Relaxed point defects in GeS2 (P21/c)

Each is one defect in a periodic cell, named by the atoms that it adds and removes. Nearby atoms may have rearranged, and its site needn't be the most stable one. Unless it was free, the lattice is the bulk crystal's, which may come from another functional.

One S vacancy (Ge16S31, charge +2), relaxed in r2SCAN+rVV10:
47
Lattice="4.8947 -8.1353 5.8475 4.8947 8.1353 5.8475 -2.4129 0 11.6949" pbc="T T T"
Ge 4.195 6.762 5.033
S 3.474 -3.053 5.798
S 3.443 0.852 5.777
S 3.183 5.037 5.906
S 0.085 -0.974 6.086
Ge 3.584 -2.92 7.997
Ge 3.666 5.163 8.087
S 2.598 -1.017 8.642
S 2.689 -4.857 8.801
S 5.9 1.087 8.766
S 2.856 3.195 8.773
S 5.764 4.912 8.802
S -0.308 1.182 9.014
S 5.451 -3.036 9.274
Ge 4.959 2.948 9.522
Ge 4.069 -4.327 10.441
Ge 3.217 -0.906 10.756
Ge 2.951 6.951 10.979
S 8.511 0.789 11.303
Ge -1.513 0.906 11.296
S 2.406 -2.936 11.601
S 5.253 -0.727 11.622
S 2.015 5.042 11.596
S -0.964 -1.171 11.668
S 2.295 0.881 11.666
S 5.308 3.035 11.717
S 5.304 -5.455 11.842
Ge 4.392 1.167 12.474
Ge 4.106 -7.192 12.607
Ge 2.414 4.982 13.79
Ge 2.635 -2.788 13.879
S 4.51 4.811 14.53
S 1.829 -4.754 14.561
S 1.546 -1.009 14.567
S 7.711 -1.025 14.615
S 1.622 3.05 14.578
S 4.731 -2.981 14.655
S 4.727 1.028 14.652
Ge 3.891 -4.875 15.411
Ge 3.723 2.888 15.351
Ge 1.894 -1.087 16.791
S 4.054 3.017 17.542
S 4.177 -5.239 17.618
S 3.959 -0.817 17.581
S 6.977 0.775 17.603
Ge 3.112 1.147 18.276
S 6.347 -1.3 20.393

One S vacancy (Ge16S31, charge -2), relaxed in r2SCAN+rVV10:
47
Lattice="4.8947 -8.1353 5.8475 4.8947 8.1353 5.8475 -2.4129 0 11.6949" pbc="T T T"
Ge 0.635 0.872 1.158
Ge 4.237 -1.114 5.126
S 0.315 -0.687 5.845
S 3.418 0.879 5.781
S 3.246 5.161 5.794
S 3.33 -2.966 5.89
Ge 3.679 5.198 7.953
Ge 3.639 -3.001 8.132
S 5.864 1.107 8.709
S 2.836 3.256 8.714
S 5.775 4.899 8.711
S 2.713 -4.871 8.766
S 2.637 -1.086 8.772
S -0.308 1.077 8.86
S 5.653 -3.156 8.964
Ge 4.984 -5.405 9.474
Ge 4.925 2.975 9.462
Ge 3.042 -1.101 10.943
Ge 3.139 7.109 10.946
S -0.958 -1.081 11.626
S 5.164 -0.845 11.632
S 8.373 0.796 11.587
S 5.313 2.984 11.649
S 2.191 5.199 11.591
S 2.133 -2.966 11.733
S 2.261 0.875 11.674
S 5.13 -4.988 11.84
Ge 4.372 1.104 12.371
Ge 4.33 -6.877 12.506
Ge 2.453 5.182 13.805
Ge 2.476 -2.964 13.932
S 1.653 3.189 14.479
S 4.558 4.9 14.532
S 1.636 -4.912 14.621
S 1.468 -1.097 14.625
S 7.753 -1.004 14.574
S 4.699 1.077 14.574
S 4.501 -3.181 14.835
Ge 3.738 2.957 15.26
Ge 3.689 -5.191 15.547
Ge 1.887 7.024 16.754
S 3.934 -0.8 17.516
S 7.138 0.871 17.529
S 4.036 3.026 17.468
S 4.019 -5.276 17.685
Ge 3.102 1.152 18.208
S 6.353 -1.14 20.392

One S vacancy (Ge16S31, charge +1, atomic moments summing to 0.7 μB), loosely relaxed in r2SCAN+rVV10:
47
Lattice="4.8947 -8.1353 5.8475 4.8947 8.1353 5.8475 -2.4129 0 11.6949" pbc="T T T"
Ge 4.241 6.756 5.13
S 3.472 0.872 5.723
S 3.369 -2.986 5.755
S 3.114 5.029 5.893
S 0.103 -0.917 6.047
Ge 3.532 -2.863 7.95
Ge 3.611 5.113 8.067
S 2.515 -0.987 8.645
S 5.886 1.058 8.747
S 5.732 4.857 8.73
S 2.717 -4.821 8.766
S 2.816 3.152 8.797
S 5.439 -2.926 9.152
S -0.411 1.054 9.171
Ge 4.935 2.918 9.501
Ge 4.145 -4.272 10.367
Ge 3.163 -0.892 10.755
Ge -1.338 0.85 11.415
S 8.631 0.755 11.452
S 2.438 -2.952 11.585
S 5.216 -0.703 11.581
S 2.019 5.104 11.613
S 5.39 -5.408 11.705
S 2.258 0.903 11.678
S 5.292 3.035 11.693
S -0.987 -1.337 11.867
Ge 4.37 1.176 12.465
Ge 4.117 -7.106 12.623
Ge 2.438 5.029 13.796
Ge 2.681 -2.867 13.872
S 1.818 -4.797 14.542
S 1.612 -1.048 14.518
S 1.656 3.071 14.548
S 4.543 4.822 14.518
S 7.693 -1.066 14.599
S 4.75 1.041 14.636
S 4.74 -3.101 14.691
Ge 3.747 2.904 15.333
Ge 3.843 -4.967 15.527
Ge 1.898 -1.081 16.746
Ge 7.874 -1.137 16.817
S 6.992 0.819 17.507
S 4.068 3.017 17.528
S 3.955 -0.845 17.57
S 4.014 -5.095 17.747
Ge 3.134 1.137 18.25
S 6.403 -1.276 20.47

One S vacancy (Ge16S31, charge -1, atomic moments summing to 0.7 μB), relaxed in r2SCAN+rVV10:
47
Lattice="4.8947 -8.1353 5.8475 4.8947 8.1353 5.8475 -2.4129 0 11.6949" pbc="T T T"
Ge 4.266 -1.141 5.115
S 3.31 -2.989 5.848
S 0.302 -0.808 5.838
S 3.441 0.845 5.775
S 3.304 5.215 5.828
Ge 5.327 -6.885 6.891
Ge 3.692 5.208 8.004
Ge 3.674 -3.035 8.065
S 2.74 -4.921 8.722
S 2.743 -1.115 8.742
S 2.836 3.26 8.717
S 5.723 -3.344 8.822
S -0.211 1.072 8.81
S 5.86 1.093 8.754
S 5.775 4.904 8.773
Ge 4.929 -5.475 9.339
Ge 4.917 2.966 9.49
Ge 3.061 -1.119 10.935
Ge 9.16 -1.012 11.014
Ge 3.099 7.052 10.978
S 2.251 0.854 11.639
S 8.234 0.916 11.581
S 5.253 -5.148 11.654
S 2.098 -2.973 11.677
S 5.151 -0.866 11.707
S 5.255 2.99 11.686
S 2.127 5.183 11.685
S -1.059 -0.758 11.946
Ge 4.337 1.099 12.403
Ge 4.379 -6.979 12.451
Ge 2.474 -2.978 13.868
Ge 2.451 5.203 13.892
S 1.657 -4.936 14.567
S 4.555 -3.227 14.634
S 1.514 -1.11 14.61
S 7.704 -1.024 14.613
S 4.667 1.078 14.607
S 1.632 3.22 14.562
S 4.549 4.914 14.627
Ge 3.723 2.955 15.322
Ge 3.736 -5.192 15.404
S 7.162 0.854 17.549
S 4.054 2.98 17.523
S 4.027 -5.131 17.57
S 3.942 -0.854 17.57
Ge 3.109 1.108 18.25
S 6.434 -1.062 20.485

One Ge vacancy (Ge15S32, charge -4), relaxed in r2SCAN+rVV10:
47
Lattice="4.8947 -8.1353 5.8475 4.8947 8.1353 5.8475 -2.4129 0 11.6949" pbc="T T T"
S 1.082 1.067 3.014
Ge 4.214 -1.096 5.092
S 3.427 0.887 5.795
S 3.148 5.19 5.819
S 3.327 -2.959 5.886
S 0.248 -0.825 6.025
Ge 3.675 5.16 7.917
Ge 3.705 -3.015 8.104
S 5.802 4.867 8.608
S 5.967 1.092 8.708
S 2.885 3.201 8.744
S 2.876 -4.938 8.784
S 2.673 -1.132 8.758
S 5.746 -3.208 8.909
S -0.292 1.16 8.856
Ge 4.995 2.965 9.44
Ge 5.04 -5.343 9.511
Ge 3.02 -1.106 10.96
Ge 3.124 7.022 10.965
Ge 9.178 -0.925 11.152
S 7.942 0.77 11.526
S 5.172 -0.828 11.551
S 5.295 3.011 11.644
S 2.041 -2.951 11.702
S 2.25 0.879 11.67
S 2.144 5.169 11.675
S 5.106 -5.057 11.78
S -1.055 -1.239 11.833
Ge 4.388 1.104 12.322
Ge 4.298 -6.956 12.523
Ge 2.457 -2.951 13.895
Ge 2.465 5.233 13.896
S 4.726 1.064 14.534
S 1.675 3.201 14.504
S 4.609 4.854 14.522
S 1.663 -4.872 14.633
S 4.529 -3.108 14.635
S 1.421 -1.088 14.604
S 7.729 -1.079 14.614
Ge 3.751 2.937 15.245
Ge 3.753 -5.07 15.618
S 3.91 -0.841 17.512
S 7.133 0.827 17.497
S 4.064 2.979 17.452
S 4.033 -5.181 17.661
Ge 3.114 1.127 18.228
S 6.423 -1.109 20.513

One Ge vacancy (Ge15S32, charge -3, atomic moments summing to 0.6 μB), loosely relaxed in r2SCAN+rVV10:
47
Lattice="4.8947 -8.1353 5.8475 4.8947 8.1353 5.8475 -2.4129 0 11.6949" pbc="T T T"
S 1.033 0.901 2.819
S 3.318 -2.995 5.834
S 3.444 0.829 5.777
S 0.28 -0.857 5.949
S 3.316 5.256 5.851
Ge 3.702 -3.028 8.041
Ge 3.697 5.181 7.995
S 2.871 -4.964 8.711
S 2.694 -1.147 8.718
S 5.952 1.066 8.738
S 2.883 3.197 8.708
S 5.796 4.874 8.742
S 5.77 -3.283 8.781
S -0.167 1.207 8.77
Ge 5.027 -5.401 9.307
Ge 4.967 2.932 9.465
Ge 2.978 -1.134 10.931
Ge 3.102 7.019 11.011
Ge 9.07 -0.769 11.272
S 5.272 -5.163 11.564
S 5.103 -0.879 11.598
S 2.199 0.847 11.637
S 7.816 0.897 11.59
S 1.95 -2.958 11.654
S 5.181 2.997 11.675
S 2.099 5.21 11.787
S -1.189 -0.751 12.267
Ge 4.318 1.068 12.347
Ge 4.383 -6.976 12.446
Ge 2.458 -2.997 13.828
Ge 2.476 5.277 13.996
S 4.564 -3.167 14.454
S 1.696 -4.915 14.594
S 1.497 -1.116 14.585
S 4.667 1.043 14.559
S 1.652 3.252 14.59
S 4.603 4.861 14.631
S 7.632 -1.118 14.667
Ge 3.733 2.921 15.298
Ge 3.804 -5.062 15.537
Ge 1.848 -1.146 16.77
S 3.937 -0.879 17.545
S 7.173 0.851 17.529
S 4.084 2.927 17.497
S 4.101 -5.099 17.582
Ge 3.113 1.08 18.253
S 6.555 -0.995 20.631

One interstitial S atom (Ge16S33, charge -2), loosely relaxed in r2SCAN+rVV10:
49
Lattice="4.8947 -8.1353 5.8475 4.8947 8.1353 5.8475 -2.4129 0 11.6949" pbc="T T T"
S 1.14 1.228 2.896
Ge 4.273 7.109 5.19
S 3.286 -3.019 5.646
S 3.366 0.789 5.697
S 0.296 -0.775 5.84
S 3.323 5.248 5.925
Ge 5.438 1.073 6.522
Ge 3.634 -2.932 7.851
Ge 3.733 5.206 8.115
S 2.944 -4.927 8.587
S 5.73 -3.049 8.626
S 2.582 -1.161 8.602
S 5.727 0.993 8.724
S -0.024 1.169 8.693
S 2.806 3.28 8.78
S 5.808 4.8 8.833
Ge 5.021 -5.032 9.388
Ge 4.869 2.876 9.576
Ge 2.941 -1.118 10.806
Ge 3.073 7.06 11.041
S 2.041 0.811 11.156
S 5.318 -5.039 11.599
S 2.033 -3.059 11.55
S -0.918 -0.819 11.736
S 5.286 2.764 11.707
S 4.918 -0.964 11.823
S 8.396 0.939 11.785
S 2.133 5.217 11.815
Ge 4.388 -6.925 12.368
Ge -1.671 1.17 12.41
Ge 4.083 1.02 12.679
Ge 2.476 -3.032 13.714
S 2.373 2.105 13.91
Ge 2.365 5.262 14.065
S 1.536 -1.151 14.435
S 1.727 -5.007 14.484
S 4.56 -3.192 14.531
S 7.681 -1.064 14.691
S 5.46 1.109 14.679
S 4.471 4.874 14.737
S 1.048 3.774 14.934
Ge 3.816 -5.164 15.287
Ge 4.06 2.69 15.256
Ge 1.812 -1.137 16.645
S 4.126 -5.085 17.484
S 3.877 -0.862 17.459
S 7.178 0.935 17.512
S 3.92 2.948 17.49
S 6.551 -0.849 20.531

One interstitial S atom (Ge16S33, charge -1, atomic moments summing to 0.6 μB), relaxed in r2SCAN+rVV10:
49
Lattice="4.8947 -8.1353 5.8475 4.8947 8.1353 5.8475 -2.4129 0 11.6949" pbc="T T T"
S 1.072 1.238 2.904
S 3.33 -3.007 5.689
S 0.335 -0.782 5.818
S 3.418 0.811 5.797
S 3.381 5.199 5.801
Ge 5.502 1.057 6.6
Ge 3.603 -2.921 7.894
Ge 3.75 5.16 8.004
S 2.888 -4.922 8.591
S 2.549 -1.144 8.634
S -0.096 1.141 8.729
S 2.831 3.241 8.689
S 5.646 -3.023 8.803
S 5.766 0.995 8.802
S 5.801 4.818 8.811
Ge 4.936 -5.05 9.46
Ge 4.876 2.896 9.567
Ge 2.983 -1.119 10.827
Ge 3.151 7.071 10.896
S 2.083 0.815 11.313
S 2.046 -3.028 11.576
S 5.282 -5.06 11.653
S 5.001 -0.938 11.74
S -0.925 -0.8 11.731
S 8.379 0.922 11.681
S 5.219 2.868 11.724
S 2.212 5.22 11.671
Ge 4.381 -6.966 12.388
Ge 4.115 1.033 12.59
Ge 2.468 -3.01 13.749
Ge 2.424 5.29 13.895
S 2.25 2.1 14.323
S 1.691 -4.985 14.487
S 1.536 -1.127 14.486
S 7.722 -1.083 14.546
S 0.984 3.701 14.522
S 4.549 -3.193 14.56
S 5.342 1.075 14.689
S 4.442 4.869 14.758
Ge 3.771 -5.161 15.296
Ge 4.102 2.725 15.411
Ge 1.846 -1.11 16.698
Ge 1.886 7.097 16.808
S 7.199 0.898 17.424
S 4.097 -5.08 17.49
S 3.919 -0.867 17.504
S 4.055 2.941 17.626
Ge 3.175 -6.953 18.25
S 6.517 -0.899 20.444

One interstitial Ge atom (Ge17S32, charge +4), loosely relaxed in r2SCAN+rVV10:
49
Lattice="4.8947 -8.1353 5.8475 4.8947 8.1353 5.8475 -2.4129 0 11.6949" pbc="T T T"
S 1.208 1.057 2.924
Ge 4.248 7.078 5.2
S 3.401 0.808 5.669
S 3.302 5.133 5.683
S 3.311 -3.052 5.775
S 0.575 -0.79 5.871
Ge -0.398 1.178 6.281
Ge 5.426 1.102 6.533
Ge 3.372 5.132 7.874
Ge 3.697 -3.041 7.975
S -0.461 0.999 8.639
S 2.59 3.153 8.609
S 2.988 -5.058 8.665
S 5.827 -3.2 8.659
S 2.715 -1.211 8.754
S 5.751 1.133 8.762
S 5.339 4.977 9.118
Ge 5.102 -5.176 9.369
Ge 4.582 2.81 9.594
Ge 3.924 6.313 10.528
Ge 3.019 -1.297 10.952
S 5.468 -5.094 11.588
S 2.096 -3.257 11.597
S -0.912 -0.896 11.569
S 2.081 0.621 11.634
S 2.191 5.405 11.57
S 8.435 0.917 11.761
S 4.992 2.863 11.755
S 5.039 -0.97 11.867
Ge -1.617 1.046 12.454
Ge 4.106 0.961 12.522
Ge 2.647 5.133 13.698
Ge 2.407 -3.085 13.756
S 1.369 -1.332 14.548
S 1.614 3.38 14.536
S 4.497 -3.248 14.572
S 7.678 -1.052 14.62
S 4.62 4.945 14.635
S 4.485 1.068 14.712
S 1.618 -5.176 14.946
Ge 3.679 3.01 15.399
Ge 3.867 -5.095 15.544
Ge 1.85 -1.173 16.756
S 4.335 -5.218 17.644
S 3.905 -0.854 17.572
S 7.175 1.111 17.576
S 3.965 3.019 17.613
Ge 7.077 0.942 19.764
S 6.227 -1.061 20.455

One interstitial Ge atom (Ge17S32, charge +2), relaxed in r2SCAN+rVV10:
49
Lattice="4.8947 -8.1353 5.8475 4.8947 8.1353 5.8475 -2.4129 0 11.6949" pbc="T T T"
S 0.936 1 2.984
S 0.19 -0.941 5.829
S 3.135 5.098 5.798
S 3.821 -2.97 5.891
S 3.366 0.92 5.908
Ge 5.471 1.335 6.624
Ge 5.37 -7.255 6.668
Ge 3.559 5.142 7.983
Ge 3.69 -2.912 8.158
S 2.849 -4.889 8.734
S -0.235 1.004 8.736
S 2.785 3.182 8.742
S 5.658 4.959 8.747
S 2.746 -1.058 8.818
S 5.87 1.154 8.784
S 5.825 -3.266 8.875
Ge 4.906 -5.262 9.541
Ge 4.877 3.012 9.524
Ge 8.979 -1.177 10.919
Ge 3.108 -1.084 11.043
S 5.283 -5.215 11.723
S -1.136 -1.031 11.741
S 5.203 -0.78 11.741
S 8.225 0.821 11.665
S 2.267 0.871 11.696
S 5.258 3.088 11.703
S 2.071 5.144 11.68
S 2.23 -3.003 11.758
Ge 4.308 -7.102 12.388
Ge 4.365 1.191 12.423
Ge 2.456 5.208 13.891
Ge 2.415 -2.952 13.97
S 1.641 3.227 14.542
S 1.582 -4.95 14.59
S 1.404 -1.071 14.588
S 7.477 -1.126 14.551
S 4.735 1.179 14.614
S 4.534 5 14.642
S 4.447 -3.226 14.966
Ge 3.65 -5.323 15.314
Ge 3.732 3.019 15.336
Ge 7.893 -1.103 16.722
Ge 1.866 -0.889 16.737
S 4.006 -0.472 17.324
S 7.122 0.869 17.447
S 4.19 -5.564 17.493
S 3.979 3.18 17.544
Ge 4.067 -3.069 17.957
S 6.302 -1.086 20.403

One interstitial Ge atom (Ge17S32, charge +3, atomic moments summing to 0.7 μB), relaxed in r2SCAN+rVV10:
49
Lattice="4.8947 -8.1353 5.8475 4.8947 8.1353 5.8475 -2.4129 0 11.6949" pbc="T T T"
S 0.994 1.02 2.982
S 3.843 -2.981 5.849
S 0.123 -0.98 5.83
S 3.194 5.129 5.812
S 3.393 0.909 5.899
Ge 5.403 -7.214 6.68
Ge 5.482 1.283 6.676
Ge 3.58 5.139 8.006
Ge 3.717 -2.887 8.128
S 2.914 -4.871 8.708
S 5.899 -3.231 8.75
S -0.201 1.021 8.693
S 2.796 3.168 8.728
S 2.762 -1.053 8.808
S 5.879 1.114 8.83
S 5.67 4.943 8.794
Ge 4.974 -5.231 9.507
Ge 4.873 2.991 9.542
Ge 9.002 -1.128 10.938
Ge 3.115 -1.101 11.039
S 5.319 -5.217 11.696
S 2.254 -3.036 11.743
S -1.081 -0.948 11.689
S 2.247 0.841 11.693
S 8.25 0.865 11.708
S 5.2 3.085 11.735
S 1.937 5.136 11.735
S 5.196 -0.787 11.774
Ge 4.298 -7.099 12.344
Ge 4.33 1.173 12.452
Ge 2.395 -2.955 13.95
Ge 2.388 5.206 13.954
S 1.391 -1.06 14.54
S 1.588 -4.952 14.611
S 7.445 -1.15 14.563
S 1.586 3.224 14.612
S 4.693 1.176 14.658
S 4.481 4.988 14.661
S 4.429 -3.193 14.996
Ge 3.673 -5.324 15.275
Ge 3.685 3.017 15.38
Ge 7.819 -1.108 16.735
Ge 1.841 -0.893 16.679
S 4.016 -0.562 17.304
S 7.093 0.882 17.449
S 4.266 -5.514 17.467
S 4.002 3.114 17.589
Ge 4.024 -3.085 17.84
S 6.3 -1.043 20.426

One interstitial Ge atom (Ge17S32, charge +1, atomic moments summing to 0.5 μB), loosely relaxed in r2SCAN+rVV10:
49
Lattice="4.8947 -8.1353 5.8475 4.8947 8.1353 5.8475 -2.4129 0 11.6949" pbc="T T T"
S 1.005 1.17 2.968
S 0.215 -0.934 5.8
S 3.44 0.868 5.798
S 3.243 5.114 5.795
S 3.689 -3.028 5.907
Ge 5.458 -7.144 6.649
Ge 5.511 1.258 6.589
Ge 3.61 5.147 7.985
Ge 3.569 -2.887 8.127
S 2.775 -4.92 8.67
S 2.792 3.196 8.723
S 2.575 -1.027 8.767
S -0.286 0.981 8.764
S 5.837 1.096 8.781
S 5.685 4.926 8.801
S 5.555 -3.087 9.166
Ge 4.875 2.963 9.518
Ge 4.805 -5.176 9.563
Ge 3.03 7.025 10.847
Ge 9.082 -1.142 10.945
Ge 2.995 -1.048 10.972
S 5.169 -5.213 11.747
S 2.059 -2.947 11.666
S 5.089 -0.814 11.729
S 8.294 0.841 11.652
S 2.203 0.915 11.686
S 5.249 3.016 11.703
S 2.122 5.121 11.679
S -1.052 -0.966 11.794
Ge 4.292 -7.128 12.417
Ge 4.297 1.154 12.446
Ge 2.412 -2.984 13.861
Ge 2.487 5.215 13.916
S 7.511 -1.117 14.526
S 1.564 -4.943 14.57
S 4.5 -3.287 14.623
S 1.477 -1.106 14.601
S 4.68 1.134 14.636
S 1.633 3.263 14.551
S 4.565 4.98 14.69
Ge 3.66 -5.262 15.259
Ge 3.726 3.007 15.367
Ge 1.908 -1.055 16.78
S 4.2 -5.423 17.44
S 4.049 -0.631 17.404
S 7.1 0.807 17.469
S 4.046 3.12 17.567
Ge 4.551 -3.009 18.26
S 6.332 -1.081 20.431

S in place of one Ge atom (Ge15S33, charge +1, atomic moments summing to 0.7 μB), loosely relaxed in r2SCAN+rVV10:
48
Lattice="4.8947 -8.1353 5.8475 4.8947 8.1353 5.8475 -2.4129 0 11.6949" pbc="T T T"
S 1.229 1.166 2.866
S 3.381 -3.031 5.831
S 0.31 -0.852 5.804
S 3.437 0.811 5.797
S 3.364 5.143 5.79
Ge -0.513 1.073 6.585
S 5.335 -6.943 6.763
Ge 3.731 -2.996 8.024
Ge 3.672 5.201 8.002
S 2.984 -5.015 8.705
S 2.826 3.248 8.697
S 5.82 -3.186 8.833
S 2.731 -1.164 8.766
S -0.222 1.01 8.808
S 5.811 1.09 8.799
S 5.744 4.939 8.81
Ge 4.894 2.984 9.513
Ge 5.032 -5.135 9.567
Ge 8.919 -1.022 10.894
Ge 3.101 7.049 10.905
Ge 3.094 -1.14 10.966
S 7.96 0.897 11.403
S 5.395 -5.195 11.749
S 2.187 -3.035 11.699
S 5.172 -0.84 11.742
S 2.241 0.812 11.66
S 5.205 3.023 11.715
S 2.158 5.181 11.657
S -1.242 -0.602 11.929
Ge 4.319 1.119 12.441
Ge 2.466 -3.009 13.908
Ge 2.496 5.207 13.86
S 1.565 -4.981 14.529
S 7.64 -1.039 14.549
S 1.656 3.245 14.534
S 1.546 -1.124 14.608
S 4.691 1.12 14.637
S 4.548 4.969 14.716
S 4.495 -3.337 14.825
Ge 3.599 -5.318 15.346
Ge 3.723 2.981 15.364
Ge 1.887 -1.14 16.808
S 7.201 0.882 17.479
S 3.932 -5.331 17.623
S 3.956 -0.851 17.601
S 4.04 2.989 17.566
Ge 3.103 1.109 18.28
S 6.41 -1.043 20.381

Ge in place of one S atom (Ge17S31, charge -2), relaxed in r2SCAN+rVV10:
48
Lattice="4.8947 -8.1353 5.8475 4.8947 8.1353 5.8475 -2.4129 0 11.6949" pbc="T T T"
S 1.011 1.044 3.03
S 3.193 -2.93 5.712
S 3.472 0.849 5.805
S 3.465 5.134 5.788
S 0.252 -0.919 5.933
Ge 5.537 -7.028 6.709
Ge -0.59 1.03 6.653
Ge 3.992 -2.97 7.838
Ge 3.761 5.162 8.003
S 3.037 -4.885 8.649
S 2.725 -1.194 8.697
S 2.896 3.219 8.7
S 5.838 1.018 8.829
S 5.822 4.876 8.805
S -0.27 1.038 8.868
Ge 6.198 -2.859 9.192
Ge 4.966 2.927 9.532
Ge 5.069 -5.086 9.598
Ge 3.134 -1.093 10.849
Ge 3.097 7.001 10.911
S 2.191 -2.972 11.624
S 2.365 0.861 11.649
S 2.076 5.192 11.625
S 5.223 -0.895 11.667
S 5.296 2.972 11.713
S 5.246 -5.248 11.844
S -0.932 -0.827 11.772
S 8.35 0.848 11.75
Ge 4.451 1.048 12.512
Ge 2.482 -2.953 13.818
Ge 2.211 5.295 13.866
S 0.575 3.866 14.323
S 1.606 -4.932 14.448
S 7.699 -1.103 14.546
S 1.584 -1.049 14.526
S 4.905 1.118 14.618
S 4.51 -3.255 14.714
S 4.112 4.737 14.767
Ge 3.63 -5.222 15.356
Ge 3.168 2.607 15.376
Ge 1.826 -1.117 16.746
Ge 1.904 7.082 16.782
S 7.143 0.804 17.483
S 4.16 2.822 17.517
S 3.965 -5.139 17.55
S 3.889 -0.946 17.601
Ge 3.156 1.074 18.307
S 6.459 -0.817 20.445

Ge in place of one S atom (Ge17S31, charge -1, atomic moments summing to 0.6 μB), loosely relaxed in r2SCAN+rVV10:
48
Lattice="4.8947 -8.1353 5.8475 4.8947 8.1353 5.8475 -2.4129 0 11.6949" pbc="T T T"
Ge 0.654 1.079 0.889
S 1.015 0.949 3.059
S 3.233 -2.936 5.735
S 3.445 0.881 5.712
S 3.386 5.174 5.832
S 0.18 -0.886 5.989
Ge 4.045 -2.981 7.861
Ge 3.679 5.202 8.047
S 3.103 -4.909 8.66
S 2.728 -1.241 8.667
S 2.836 3.238 8.719
S 5.829 1.059 8.751
S 5.761 4.911 8.802
S -0.274 1.084 8.912
Ge 6.363 -3.023 9.12
Ge 4.923 2.946 9.485
Ge 5.132 -5.165 9.605
Ge 3.076 -1.154 10.826
S 2.166 -3.033 11.629
S 5.17 -0.924 11.638
S 2.287 0.821 11.568
S 5.281 2.94 11.673
S 2.039 5.213 11.66
S -0.939 -0.859 11.789
S 8.364 0.864 11.757
S 5.249 -5.224 11.856
Ge 4.36 1.041 12.385
Ge 4.264 -7.051 12.549
Ge 2.454 -2.972 13.827
Ge 2.34 5.299 13.863
S 1.6 -4.934 14.525
S 1.513 -1.079 14.498
S 1.023 3.628 14.516
S 7.617 -1.058 14.598
S 4.685 1.064 14.567
S 4.345 4.797 14.632
S 4.486 -3.226 14.742
Ge 3.412 2.823 15.312
Ge 3.634 -5.184 15.432
Ge 1.807 -1.114 16.708
Ge 7.923 -1.075 16.806
Ge 1.892 7.083 16.816
S 3.894 -0.879 17.516
S 7.091 0.864 17.541
S 4.066 2.917 17.486
S 3.994 -5.148 17.636
Ge 3.099 1.091 18.241
S 6.517 -0.861 20.459
